Relaxed structures from a DFT study of an adlayer of Cp on Si-terminated NiSi2(111)

They can include metastable forms and reference structures, such as a clean host or a free molecule. Learned potentials proposed many of the starting structures, and made any amorphous part.

A slab (C35H35Ni48Si96), relaxed in rev-vdW-DF2 with the first 72 atoms held:
214
Lattice="13.3188 0 0 -6.6594 11.5344 0 0 0 30" pbc="T T F"
Si 2.22 0 6
Si 8.879 0 6
Si -1.11 1.922 6
Si 5.549 1.922 6
Si 2.22 3.845 6
Si 8.879 3.845 6
Si -1.11 5.767 6
Si 5.55 5.767 6
Si -4.44 7.69 6
Si 2.22 7.69 6
Si -1.11 9.612 6
Si 5.55 9.612 6
Ni 4.44 0 6.785
Ni 11.099 0 6.785
Ni 1.11 1.922 6.785
Ni 7.769 1.922 6.785
Ni -2.22 3.845 6.785
Ni 4.44 3.845 6.785
Ni 1.11 5.767 6.785
Ni 7.769 5.767 6.785
Ni -2.22 7.69 6.785
Ni 4.44 7.69 6.785
Ni -5.549 9.612 6.785
Ni 1.11 9.612 6.785
Si 0 0 7.57
Si 6.659 0 7.57
Si 3.33 1.922 7.57
Si 9.989 1.922 7.57
Si 0 3.845 7.57
Si 6.659 3.845 7.57
Si -3.33 5.767 7.57
Si 3.33 5.767 7.57
Si 0 7.69 7.57
Si 6.659 7.69 7.57
Si -3.33 9.612 7.57
Si 3.33 9.612 7.57
Si 4.44 0 9.139
Si 11.099 0 9.139
Si 1.11 1.922 9.139
Si 7.769 1.922 9.139
Si -2.22 3.845 9.139
Si 4.44 3.845 9.139
Si 1.11 5.767 9.139
Si 7.769 5.767 9.139
Si -2.22 7.69 9.139
Si 4.44 7.69 9.139
Si -5.549 9.612 9.139
Si 1.11 9.612 9.139
Ni 0 0 9.924
Ni 6.659 0 9.924
Ni 3.33 1.922 9.924
Ni 9.989 1.922 9.924
Ni 0 3.845 9.924
Ni 6.659 3.845 9.924
Ni -3.33 5.767 9.924
Ni 3.33 5.767 9.924
Ni 0 7.69 9.924
Ni 6.659 7.69 9.924
Ni -3.33 9.612 9.924
Ni 3.33 9.612 9.924
Si 2.22 0 10.709
Si 8.879 0 10.709
Si -1.11 1.922 10.709
Si 5.549 1.922 10.709
Si 2.22 3.845 10.709
Si 8.879 3.845 10.709
Si -1.11 5.767 10.709
Si 5.55 5.767 10.709
Si -4.44 7.69 10.709
Si 2.22 7.69 10.709
Si -1.11 9.612 10.709
Si 5.55 9.612 10.709
Si 6.7 0.016 12.28
Si 3.3 1.94 12.294
Si 10.006 1.914 12.309
Si -0.001 3.833 12.287
Si 6.682 3.874 12.286
Si 3.34 5.802 12.306
Si 9.984 5.764 12.286
Si 0.042 7.692 12.271
Si 6.655 7.726 12.299
Si -3.352 9.629 12.279
Si 3.344 9.62 12.322
Si 6.642 11.53 12.301
Ni 2.189 0.001 13.028
Ni 5.562 1.936 12.998
Ni 8.889 3.849 13.042
Ni -1.082 5.758 13.024
Ni 5.581 5.807 13.045
Ni 8.86 7.692 13.049
Ni -1.078 9.623 12.977
Ni 8.902 0 13.078
Ni -1.094 1.91 13.056
Ni 2.185 3.881 13.077
Ni 2.221 7.703 13.091
Ni 5.549 9.624 13.073
Si -2.205 7.703 13.585
Si 4.443 3.869 13.677
Si -2.23 11.532 13.703
Si 7.785 1.927 13.806
Si -2.209 3.833 13.804
Si 1.116 1.91 13.884
Si 1.098 5.798 13.906
Si 7.776 5.764 13.897
Si 4.443 7.709 13.9
Si 1.112 9.636 13.89
Si 7.754 9.613 13.893
Si 4.45 11.529 13.94
Si 5.523 1.931 15.357
Si -1.128 5.78 15.413
Si -1.144 9.635 15.353
Si -1.083 1.887 15.518
Si 8.896 3.815 15.494
Si 2.144 3.905 15.5
Si 5.584 5.812 15.504
Si 8.762 7.648 15.516
Si -4.508 11.506 15.498
Si 2.215 7.754 15.557
Si 5.551 9.637 15.613
Si 2.229 11.532 15.597
Ni -2.325 7.691 15.747
Ni 4.385 3.913 15.885
Ni -2.283 11.506 15.92
Ni 7.731 1.914 16.063
Ni -2.176 3.854 16.056
Ni 11.121 0.019 16.238
Ni 1.167 1.926 16.173
Ni 7.769 5.694 16.199
Ni 4.422 7.711 16.182
Ni 7.757 9.576 16.174
Ni 1.017 9.654 16.179
Ni 1.03 5.878 16.262
Si -0.238 7.791 16.844
Si -3.253 9.543 16.845
Si 3.524 1.939 16.879
Si 6.526 3.744 16.918
Si -0.029 3.783 16.941
Si 3.355 5.73 16.893
Si -3.247 5.837 16.911
Si 6.451 0.148 17.024
Si 9.981 2.008 16.959
Si 6.598 7.647 17.117
Si 3.272 9.623 17.085
Si 0.087 0.037 17.19
C 1.152 5.713 18.342
C -1.394 7.755 18.4
C 4.691 2.032 18.469
H -3.752 11.415 18.505
C 5.639 3.258 18.635
C -2.354 6.544 18.593
C -2.355 8.967 18.571
C 0.428 4.418 18.72
C 2.622 5.509 18.706
C 5.631 0.821 18.765
H 0.752 6.605 18.836
H 8.392 0.034 18.932
C 9.788 2.279 18.876
H 5.112 4.18 18.909
H -1.846 5.637 18.931
H -1.821 9.866 18.896
H 7.322 10.065 18.91
H 7.258 5.253 19.027
H 7.879 7.805 19.049
H 8.829 1.77 19.069
H 8.963 4.389 19.099
C 6.823 7.461 19.067
C 3.12 9.79 19.06
C -5.943 11.155 19.078
H -1.594 11.506 19.169
C 2.143 -0.001 19.271
H 4.003 2.068 19.33
H -0.509 4.542 19.278
H 3.052 6.348 19.258
H -0.766 7.774 19.318
H 4.076 10.284 19.285
C 1.905 10.582 19.342
H 11.26 0.672 19.436
C 9.703 3.659 19.415
C 1.433 3.625 19.457
C 2.636 4.236 19.464
C 10.91 1.677 19.628
C 6.786 6.067 19.565
C -3.312 7.088 19.582
C -3.315 8.442 19.572
C 6.563 2.768 19.695
C 6.551 1.422 19.774
C 2.904 8.54 19.812
H 1.2 2.677 19.94
H 3.684 7.804 19.939
H 3.504 3.883 20.017
C 6.083 8.212 20.112
H 5.903 9.278 20.11
C 1.05 9.843 20.106
H 9.354 6.469 20.199
H -3.951 9.084 20.183
H 7.201 3.412 20.299
C 10.635 3.808 20.398
C 1.678 8.572 20.407
H 0.055 10.138 20.44
C -6.557 11.495 20.392
C 2.33 0.471 20.533
H 7.147 0.846 20.479
C 11.402 2.581 20.516
H 5.734 11.296 20.682
C 6.129 6.016 20.756
H 3.273 0.808 20.966
H -2.53 4.696 21.012
H 1.253 7.795 21.043
C 5.707 7.358 21.104
C 1.059 0.438 21.233
H -1.084 2.425 21.2
H 5.958 5.128 21.364
H 5.163 7.633 22.007
H 0.907 0.725 22.274

A slab (C35H35Ni48Si96), relaxed in rev-vdW-DF2 with the first 72 atoms held:
214
Lattice="13.3188 0 0 -6.6594 11.5344 0 0 0 30" pbc="T T F"
Si 2.22 0 6
Si 8.879 0 6
Si -1.11 1.922 6
Si 5.549 1.922 6
Si 2.22 3.845 6
Si 8.879 3.845 6
Si -1.11 5.767 6
Si 5.55 5.767 6
Si -4.44 7.69 6
Si 2.22 7.69 6
Si -1.11 9.612 6
Si 5.55 9.612 6
Ni 4.44 0 6.785
Ni 11.099 0 6.785
Ni 1.11 1.922 6.785
Ni 7.769 1.922 6.785
Ni -2.22 3.845 6.785
Ni 4.44 3.845 6.785
Ni 1.11 5.767 6.785
Ni 7.769 5.767 6.785
Ni -2.22 7.69 6.785
Ni 4.44 7.69 6.785
Ni -5.549 9.612 6.785
Ni 1.11 9.612 6.785
Si 0 0 7.57
Si 6.659 0 7.57
Si 3.33 1.922 7.57
Si 9.989 1.922 7.57
Si 0 3.845 7.57
Si 6.659 3.845 7.57
Si -3.33 5.767 7.57
Si 3.33 5.767 7.57
Si 0 7.69 7.57
Si 6.659 7.69 7.57
Si -3.33 9.612 7.57
Si 3.33 9.612 7.57
Si 4.44 0 9.139
Si 11.099 0 9.139
Si 1.11 1.922 9.139
Si 7.769 1.922 9.139
Si -2.22 3.845 9.139
Si 4.44 3.845 9.139
Si 1.11 5.767 9.139
Si 7.769 5.767 9.139
Si -2.22 7.69 9.139
Si 4.44 7.69 9.139
Si -5.549 9.612 9.139
Si 1.11 9.612 9.139
Ni 0 0 9.924
Ni 6.659 0 9.924
Ni 3.33 1.922 9.924
Ni 9.989 1.922 9.924
Ni 0 3.845 9.924
Ni 6.659 3.845 9.924
Ni -3.33 5.767 9.924
Ni 3.33 5.767 9.924
Ni 0 7.69 9.924
Ni 6.659 7.69 9.924
Ni -3.33 9.612 9.924
Ni 3.33 9.612 9.924
Si 2.22 0 10.709
Si 8.879 0 10.709
Si -1.11 1.922 10.709
Si 5.549 1.922 10.709
Si 2.22 3.845 10.709
Si 8.879 3.845 10.709
Si -1.11 5.767 10.709
Si 5.55 5.767 10.709
Si -4.44 7.69 10.709
Si 2.22 7.69 10.709
Si -1.11 9.612 10.709
Si 5.55 9.612 10.709
Si 6.696 0.017 12.28
Si 3.299 1.942 12.296
Si 10.015 1.912 12.309
Si -0.001 3.832 12.291
Si 6.685 3.876 12.29
Si 3.339 5.798 12.305
Si 9.988 5.767 12.289
Si 0.04 7.693 12.271
Si 6.659 7.723 12.294
Si -3.356 9.626 12.277
Si 3.347 9.618 12.318
Si 6.648 11.533 12.296
Ni 5.558 1.938 13.001
Ni 8.903 3.847 13.038
Ni -1.079 5.76 13.029
Ni 5.579 5.81 13.042
Ni -1.088 9.627 12.975
Ni -4.47 11.533 13.025
Ni -1.088 1.907 13.068
Ni 2.186 3.88 13.078
Ni 2.223 7.702 13.088
Ni 8.854 7.693 13.065
Ni 5.557 9.624 13.055
Ni 2.243 11.533 13.075
Si -2.206 7.702 13.589
Si 4.422 0.001 13.707
Si 4.443 3.872 13.698
Si 7.786 1.93 13.789
Si -2.196 3.827 13.821
Si 1.123 1.907 13.887
Si 1.104 5.793 13.911
Si 7.778 5.753 13.884
Si 4.446 7.715 13.893
Si 1.101 9.632 13.859
Si 7.754 9.616 13.914
Si 4.456 11.528 13.927
Si -1.176 9.621 15.35
Si 5.528 1.931 15.361
Si -1.12 5.765 15.417
Si 8.927 3.794 15.489
Si 2.161 3.909 15.509
Si 5.59 5.81 15.5
Si 8.747 7.642 15.527
Si 2.219 7.756 15.544
Si -4.503 11.501 15.499
Si -1.039 1.851 15.562
Si 5.556 9.628 15.554
Si 2.232 11.516 15.572
Ni -2.344 7.677 15.752
Ni 4.397 3.922 15.912
Ni -2.287 11.498 15.925
Ni 7.738 1.904 16.043
Ni -2.13 3.823 16.08
Ni 0.988 9.648 16.136
Ni 1.202 1.915 16.17
Ni 7.776 5.652 16.175
Ni 4.423 7.729 16.174
Ni 7.752 9.583 16.21
Ni 4.464 11.522 16.221
Ni 1.051 5.874 16.269
Si -0.247 7.764 16.807
Si 3.554 1.956 16.887
Si 9.993 1.973 16.928
Si -3.239 5.801 16.9
Si 3.383 5.76 16.907
Si -3.264 9.54 16.897
Si 6.473 0.119 16.979
Si 6.534 3.72 16.955
Si 0.036 3.775 16.996
Si 6.609 7.648 17.058
Si 3.229 9.637 17.071
Si -6.602 11.494 17.221
C 1.207 5.771 18.352
C -1.373 7.702 18.382
H 2.749 0.346 18.476
C 4.715 1.962 18.489
C -2.321 6.481 18.582
C -2.33 8.908 18.599
C 5.647 0.731 18.725
C 5.677 3.161 18.689
C 2.688 5.686 18.737
H 8.125 7.266 18.693
C 9.728 2.171 18.843
C 0.557 4.446 18.777
H 0.749 6.643 18.827
H -1.798 5.568 18.882
C 7.044 7.387 18.915
H -1.791 9.802 18.93
H 2.687 11.047 18.909
H 0.317 1.484 18.986
H 8.788 1.609 18.983
H 5.14 4.065 18.994
H 8.851 4.27 19.038
C 2.745 9.946 18.97
C 0.573 0.417 19.143
H 0.509 9.57 19.103
H -1.582 11.409 19.104
H 3.085 6.593 19.22
C 2.043 0.247 19.295
H -0.379 4.555 19.346
H 6.645 5.194 19.273
H -0.735 7.702 19.293
H 11.208 0.59 19.432
H 4.034 1.984 19.362
C 9.609 3.558 19.36
C 1.495 9.352 19.504
C 10.862 1.602 19.596
C 1.612 3.764 19.568
C 2.767 4.462 19.569
C -3.244 7.008 19.613
C -3.248 8.362 19.621
H 7.2 9.516 19.643
C 6.606 1.272 19.726
C 6.612 2.622 19.718
C 6.606 6.196 19.674
H 4.857 9.663 19.767
C 6.926 8.495 19.879
C 3.8 9.44 19.874
H 1.451 2.842 20.129
H 3.641 4.192 20.161
H 9.437 6.386 20.243
H -3.888 8.98 20.246
H 7.261 3.244 20.334
C 10.56 3.746 20.32
H 7.236 0.636 20.354
C 0.064 0.05 20.507
C 11.35 2.539 20.456
C 1.801 8.566 20.573
C -4.31 11.445 20.578
H 12.346 0.051 20.825
C 3.237 8.6 20.789
H -2.607 4.65 20.91
C 6.304 6.57 20.949
H -3.309 11.269 20.974
H -1.132 2.415 21.143
C 6.511 8.002 21.078
H 1.092 7.999 21.18
C -5.541 11.346 21.335
H 3.77 8.035 21.552
H 5.989 5.905 21.755
H 6.353 8.583 21.988
H -5.61 11.104 22.395

A slab (C35H35Ni48Si96), relaxed in rev-vdW-DF2 with the first 72 atoms held:
214
Lattice="13.3188 0 0 -6.6594 11.5344 0 0 0 30" pbc="T T F"
Si 2.22 0 6
Si 8.879 0 6
Si -1.11 1.922 6
Si 5.549 1.922 6
Si 2.22 3.845 6
Si 8.879 3.845 6
Si -1.11 5.767 6
Si 5.55 5.767 6
Si -4.44 7.69 6
Si 2.22 7.69 6
Si -1.11 9.612 6
Si 5.55 9.612 6
Ni 4.44 0 6.785
Ni 11.099 0 6.785
Ni 1.11 1.922 6.785
Ni 7.769 1.922 6.785
Ni -2.22 3.845 6.785
Ni 4.44 3.845 6.785
Ni 1.11 5.767 6.785
Ni 7.769 5.767 6.785
Ni -2.22 7.69 6.785
Ni 4.44 7.69 6.785
Ni -5.549 9.612 6.785
Ni 1.11 9.612 6.785
Si 0 0 7.57
Si 6.659 0 7.57
Si 3.33 1.922 7.57
Si 9.989 1.922 7.57
Si 0 3.845 7.57
Si 6.659 3.845 7.57
Si -3.33 5.767 7.57
Si 3.33 5.767 7.57
Si 0 7.69 7.57
Si 6.659 7.69 7.57
Si -3.33 9.612 7.57
Si 3.33 9.612 7.57
Si 4.44 0 9.139
Si 11.099 0 9.139
Si 1.11 1.922 9.139
Si 7.769 1.922 9.139
Si -2.22 3.845 9.139
Si 4.44 3.845 9.139
Si 1.11 5.767 9.139
Si 7.769 5.767 9.139
Si -2.22 7.69 9.139
Si 4.44 7.69 9.139
Si -5.549 9.612 9.139
Si 1.11 9.612 9.139
Ni 0 0 9.924
Ni 6.659 0 9.924
Ni 3.33 1.922 9.924
Ni 9.989 1.922 9.924
Ni 0 3.845 9.924
Ni 6.659 3.845 9.924
Ni -3.33 5.767 9.924
Ni 3.33 5.767 9.924
Ni 0 7.69 9.924
Ni 6.659 7.69 9.924
Ni -3.33 9.612 9.924
Ni 3.33 9.612 9.924
Si 2.22 0 10.709
Si 8.879 0 10.709
Si -1.11 1.922 10.709
Si 5.549 1.922 10.709
Si 2.22 3.845 10.709
Si 8.879 3.845 10.709
Si -1.11 5.767 10.709
Si 5.55 5.767 10.709
Si -4.44 7.69 10.709
Si 2.22 7.69 10.709
Si -1.11 9.612 10.709
Si 5.55 9.612 10.709
Si 6.697 0.023 12.28
Si 3.302 1.946 12.297
Si 10.009 1.918 12.309
Si 0.006 3.831 12.287
Si 6.679 3.88 12.291
Si 3.344 5.795 12.309
Si 9.988 5.763 12.284
Si 0.048 7.692 12.27
Si 6.657 7.72 12.295
Si -3.357 9.627 12.278
Si 3.35 9.619 12.32
Si 6.647 11.533 12.297
Ni 2.19 0.003 13.027
Ni 5.557 1.945 13.004
Ni 8.892 3.855 13.042
Ni -1.072 5.758 13.023
Ni 5.577 5.809 13.049
Ni -1.083 9.626 12.97
Ni 8.902 0.003 13.075
Ni -1.087 1.91 13.057
Ni 2.191 3.877 13.084
Ni 2.231 7.701 13.09
Ni 8.857 7.683 13.056
Ni 5.558 9.622 13.062
Si -2.204 7.7 13.569
Si 4.429 0.003 13.69
Si 4.444 3.876 13.73
Si 7.782 1.936 13.792
Si -2.205 3.832 13.799
Si 1.123 1.91 13.898
Si 1.111 5.792 13.904
Si 7.767 5.757 13.915
Si 4.454 7.712 13.91
Si 1.11 9.632 13.854
Si 7.76 9.611 13.889
Si 4.457 11.527 13.917
Si -1.159 9.62 15.334
Si 5.522 1.943 15.37
Si -1.115 5.762 15.405
Si -1.071 1.88 15.518
Si 8.891 3.815 15.494
Si 2.161 3.903 15.519
Si 5.585 5.823 15.53
Si 8.755 7.629 15.522
Si 2.235 7.756 15.547
Si -4.498 11.514 15.5
Si 5.575 9.644 15.58
Si 2.23 11.522 15.579
Ni -2.332 7.667 15.729
Ni -2.277 11.501 15.904
Ni 7.732 1.91 16.045
Ni 4.395 3.918 15.952
Ni -2.167 3.841 16.051
Ni 1.003 9.642 16.131
Ni 11.126 0.003 16.209
Ni 1.175 1.921 16.193
Ni 7.756 5.68 16.225
Ni 4.439 7.743 16.195
Ni 7.781 9.582 16.169
Ni 1.052 5.878 16.258
Si -0.24 7.76 16.799
Si -3.243 9.53 16.829
Si 6.488 0.1 16.95
Si 3.551 1.922 16.923
Si 9.981 1.988 16.912
Si -3.248 5.808 16.896
Si 3.367 5.767 16.916
Si 6.526 3.704 17.01
Si -0.015 3.783 16.955
Si 6.638 7.725 17.146
Si 3.244 9.64 17.072
Si 0.063 0.025 17.173
C 1.162 5.773 18.348
C -1.384 7.706 18.36
C 4.739 1.869 18.511
C -2.335 8.92 18.532
H -3.853 11.358 18.537
C -2.349 6.499 18.565
C 5.688 0.647 18.713
C 5.695 3.067 18.738
C 0.475 4.456 18.721
H 5.54 5.518 18.651
C 2.633 5.637 18.735
C 9.772 2.185 18.826
H 0.721 6.652 18.825
H -1.843 5.592 18.909
H 7.854 6.853 18.895
H -1.79 9.806 18.865
H 7.165 9.997 18.854
H 8.881 1.556 19.006
H 0.55 9.811 19.048
C 2.826 9.884 18.988
H 2.938 10.985 19.017
H 5.152 3.933 19.107
H 8.758 4.218 19.085
C 6.85 7.286 19.074
C -6.058 11.078 19.063
H -1.527 11.319 19.095
H 11.413 0.726 19.322
H -0.452 4.555 19.303
H 3.049 6.503 19.272
H -0.76 7.724 19.279
C -4.634 11.45 19.291
H 4.061 1.865 19.384
C 9.572 3.553 19.373
C 1.516 3.685 19.435
C 5.898 6.203 19.406
C 10.973 1.691 19.531
C 2.69 4.35 19.47
C -3.282 8.409 19.544
C 1.485 9.472 19.484
C -3.295 7.058 19.562
C 6.656 1.171 19.717
C 6.647 2.519 19.74
H 4.852 9.249 19.836
H 1.329 2.706 19.879
C 3.769 9.205 19.912
H 3.568 3.994 20.005
H 9.394 6.448 20.212
H -3.882 9.071 20.161
H 7.293 0.524 20.326
C 10.527 3.785 20.32
C 6.934 8.06 20.348
C 11.409 2.636 20.406
H 7.279 3.145 20.37
C 6.618 11.386 20.369
H 7.572 8.914 20.534
C 2.178 0.388 20.559
C 1.639 8.66 20.565
H 5.595 11.137 20.634
C 5.527 6.285 20.711
C 3.057 8.486 20.824
H -2.693 4.683 20.928
H 3.108 0.739 21.009
H -1.042 2.552 21.06
C 0.893 0.333 21.234
H 4.832 5.625 21.231
H 0.836 8.213 21.154
C 6.198 7.426 21.302
H 3.474 7.871 21.619
H 0.72 0.598 22.277
H 6.123 7.732 22.346

A slab (C40H40Ni48Si96), relaxed in rev-vdW-DF2 with the first 72 atoms held:
224
Lattice="13.3188 0 0 -6.6594 11.5344 0 0 0 30" pbc="T T F"
Si 2.22 0 6
Si 8.879 0 6
Si -1.11 1.922 6
Si 5.549 1.922 6
Si 2.22 3.845 6
Si 8.879 3.845 6
Si -1.11 5.767 6
Si 5.55 5.767 6
Si -4.44 7.69 6
Si 2.22 7.69 6
Si -1.11 9.612 6
Si 5.55 9.612 6
Ni 4.44 0 6.785
Ni 11.099 0 6.785
Ni 1.11 1.922 6.785
Ni 7.769 1.922 6.785
Ni -2.22 3.845 6.785
Ni 4.44 3.845 6.785
Ni 1.11 5.767 6.785
Ni 7.769 5.767 6.785
Ni -2.22 7.69 6.785
Ni 4.44 7.69 6.785
Ni -5.549 9.612 6.785
Ni 1.11 9.612 6.785
Si 0 0 7.57
Si 6.659 0 7.57
Si 3.33 1.922 7.57
Si 9.989 1.922 7.57
Si 0 3.845 7.57
Si 6.659 3.845 7.57
Si -3.33 5.767 7.57
Si 3.33 5.767 7.57
Si 0 7.69 7.57
Si 6.659 7.69 7.57
Si -3.33 9.612 7.57
Si 3.33 9.612 7.57
Si 4.44 0 9.139
Si 11.099 0 9.139
Si 1.11 1.922 9.139
Si 7.769 1.922 9.139
Si -2.22 3.845 9.139
Si 4.44 3.845 9.139
Si 1.11 5.767 9.139
Si 7.769 5.767 9.139
Si -2.22 7.69 9.139
Si 4.44 7.69 9.139
Si -5.549 9.612 9.139
Si 1.11 9.612 9.139
Ni 0 0 9.924
Ni 6.659 0 9.924
Ni 3.33 1.922 9.924
Ni 9.989 1.922 9.924
Ni 0 3.845 9.924
Ni 6.659 3.845 9.924
Ni -3.33 5.767 9.924
Ni 3.33 5.767 9.924
Ni 0 7.69 9.924
Ni 6.659 7.69 9.924
Ni -3.33 9.612 9.924
Ni 3.33 9.612 9.924
Si 2.22 0 10.709
Si 8.879 0 10.709
Si -1.11 1.922 10.709
Si 5.549 1.922 10.709
Si 2.22 3.845 10.709
Si 8.879 3.845 10.709
Si -1.11 5.767 10.709
Si 5.55 5.767 10.709
Si -4.44 7.69 10.709
Si 2.22 7.69 10.709
Si -1.11 9.612 10.709
Si 5.55 9.612 10.709
Si -0.009 0.013 12.305
Si 6.681 0.014 12.289
Si 3.327 1.925 12.294
Si 10.014 1.912 12.301
Si 0.035 3.845 12.293
Si 6.646 3.858 12.298
Si 3.346 5.777 12.305
Si 9.982 5.76 12.276
Si 0.023 7.703 12.283
Si 6.642 7.72 12.305
Si -3.337 9.647 12.278
Si 3.342 9.604 12.309
Ni 2.203 0.004 13.04
Ni 5.542 1.918 13.038
Ni 8.879 3.837 13.022
Ni -1.094 5.755 13.009
Ni -4.453 7.711 13.009
Ni 2.22 7.684 13.041
Ni -1.099 9.645 13.019
Ni -1.091 1.944 13.054
Ni 2.252 3.847 13.062
Ni 5.558 5.792 13.063
Ni 5.541 9.634 13.076
Ni 2.246 11.522 13.053
Si -2.217 7.693 13.604
Si 4.416 0 13.842
Si 7.768 1.916 13.76
Si -2.212 3.845 13.819
Si 1.125 5.756 13.844
Si 7.779 5.775 13.822
Si 1.11 9.604 13.845
Si 11.118 0.027 13.917
Si 1.12 1.92 13.872
Si 4.47 3.851 13.872
Si 4.427 7.703 13.886
Si 7.75 9.622 13.872
Si 8.862 3.768 15.412
Si -1.085 5.77 15.414
Si -4.43 7.705 15.41
Si 5.54 1.882 15.476
Si -1.068 1.993 15.532
Si 2.302 3.867 15.497
Si 5.603 5.833 15.535
Si 2.202 7.669 15.533
Si -1.093 9.686 15.459
Si -4.509 11.518 15.5
Si 2.262 11.466 15.497
Si 5.545 9.663 15.603
Ni -2.161 7.746 15.771
Ni 7.746 1.815 15.983
Ni 1.152 1.951 16.143
Ni -2.244 3.897 16.084
Ni 1.108 5.736 16.112
Ni 7.863 5.769 16.085
Ni 1.071 9.58 16.115
Ni 7.748 9.577 16.148
Ni -2.3 11.507 16.11
Ni 11.147 0.095 16.207
Ni 4.577 3.86 16.154
Ni 4.41 7.724 16.157
Si 3.362 1.953 16.884
Si -3.223 5.916 16.863
Si -0.092 7.653 16.913
Si -3.3 9.471 16.887
Si 6.584 0.022 17.018
Si 9.869 1.955 16.987
Si 6.834 3.842 16.974
Si -0.012 3.859 17.011
Si 3.354 5.744 17.008
Si 6.674 7.648 17.035
Si 3.317 9.652 16.989
Si 0.06 0.049 17.161
H 9.661 3.765 18.155
C -2.591 6.951 18.401
H 2.049 10.925 18.362
C 9.138 2.854 18.617
H 2.358 4.389 18.613
C -1.064 7.199 18.625
C -3.185 8.377 18.592
H 7.062 2.243 18.728
H -0.839 2.431 18.675
C 7.622 3.202 18.698
H 5.767 6.204 18.691
C 2.797 10.217 18.776
H 3.98 0.49 18.915
C -0.252 3.347 18.9
C 3.106 5.174 18.858
H -0.526 6.293 18.942
C 6.368 7.115 18.9
H -4.243 8.35 18.889
H -4.309 10.414 18.862
C 6.213 0.028 18.99
H -0.56 10.456 19.008
H 6.36 10.293 19.114
C -6.394 11.259 19.121
H 10.976 0.24 19.226
H 4.813 3.726 19.224
H 1.731 2.31 19.338
H -2.916 6.412 19.321
C 4.923 0.633 19.429
H 8.34 6.107 19.407
H 1.378 8.58 19.35
H 4.634 8.474 19.452
C -4.996 10.933 19.515
C 4.22 4.549 19.616
H -1.958 4.705 19.557
H 1.626 6.712 19.594
C -2.295 8.915 19.642
C 3.72 10.972 19.636
C 0.978 3.024 19.671
C 7.565 6.801 19.719
C 5.611 8.086 19.724
C -1.115 8.254 19.668
C 2.139 9.268 19.688
C -0.992 4.274 19.795
C 2.519 6.138 19.808
C 9.585 2.899 19.998
C 7.476 3.759 20.048
H 8.205 0.171 20.149
C 7.151 0.411 20.09
C -0.23 0.474 20.324
H 10.579 2.615 20.338
H -2.554 9.753 20.288
H 12.12 0.943 20.442
H 6.563 4.201 20.43
H -0.308 8.473 20.366
C 5.089 1.244 20.637
C 8.62 3.518 20.796
C -4.76 11.327 20.794
C 0.956 3.699 20.852
C -0.263 4.476 20.93
C 4.266 5.104 20.859
C 7.513 7.526 20.874
C 6.303 8.326 20.875
C 2.619 9.459 20.948
C 3.602 10.526 20.919
C 3.222 6.102 20.972
C 6.464 1.087 21.052
H 4.305 1.746 21.204
C 0.712 0.442 21.3
H -3.835 11.19 21.352
H 1.724 3.657 21.623
H 4.96 4.85 21.663
H 8.267 7.53 21.662
H 6.011 9.016 21.666
H -0.542 5.129 21.759
H 2.316 8.918 21.844
H 4.15 10.899 21.784
H 8.741 3.757 21.853
H 3.035 6.702 21.861
H 6.887 1.461 21.984
H 0.608 0.885 22.29
